Relaxed crystal structures

MgSb2O6 (P312), relaxed in HSE06:
{"group": "P312", "cell": {"a": 5.048, "c": 4.381}, "sites": [["Sb", "1a", 0, 0, 0], ["Mg", "1d", "1/3", "2/3", 0.5], ["Sb", "1f", "2/3", "1/3", 0.5], ["O", "6l", 0.3335, 0.009, 0.2535]]}

GaSbO4 (P2/c), relaxed in HSE06:
{"group": "P2/c", "cell": {"a": 4.542, "b": 5.551, "c": 5.012, "beta": 90.83}, "sites": [["Ga", "2f", 0.5, 0.6533, 0.25], ["Sb", "2e", 0, 0.1679, 0.25], ["O", "4g", 0.2294, 0.1108, 0.9209], ["O", "4g", 0.2706, 0.3887, 0.4208]]}

GaSbO4 (Pmn21), relaxed in HSE06:
{"group": "Pmn2_1", "cell": {"a": 2.996, "b": 10.031, "c": 4.898}, "sites": [["Sb", "2a", 0, 0.6261, 0.02], ["Ga", "2a", 0, 0.0844, 0.7052], ["O", "2a", 0, 1.0014, 1.0395], ["O", "2a", 0, 0.4686, 0.7286], ["O", "2a", 0, 0.7782, 0.2555], ["O", "2a", 0, 0.3105, 0.3096]]}

GaSbO4 (Pmc21), relaxed in HSE06:
{"group": "Pmc2_1", "cell": {"a": 3.043, "b": 4.794, "c": 9.636}, "sites": [["Sb", "2a", 0, 0.6904, 0.863], ["Ga", "2b", 0.5, 0.7951, 0.1351], ["O", "2a", 0, 0.6039, 0.2249], ["O", "2a", 0, 0.9404, 0.0254], ["O", "2b", 0.5, 0.8917, 0.7686], ["O", "2b", 0.5, 0.5168, 0.963]]}

AlSbO4 (Pnc2), relaxed in HSE06:
{"group": "Pnc2", "cell": {"a": 4.87, "b": 4.484, "c": 5.506}, "sites": [["Sb", "2a", 0, 0, 0.16], ["Al", "2b", 0.5, 0, 0.8389], ["O", "4c", 0.1789, 0.2742, 0.3857], ["O", "4c", 0.3326, 0.7332, 0.6127]]}
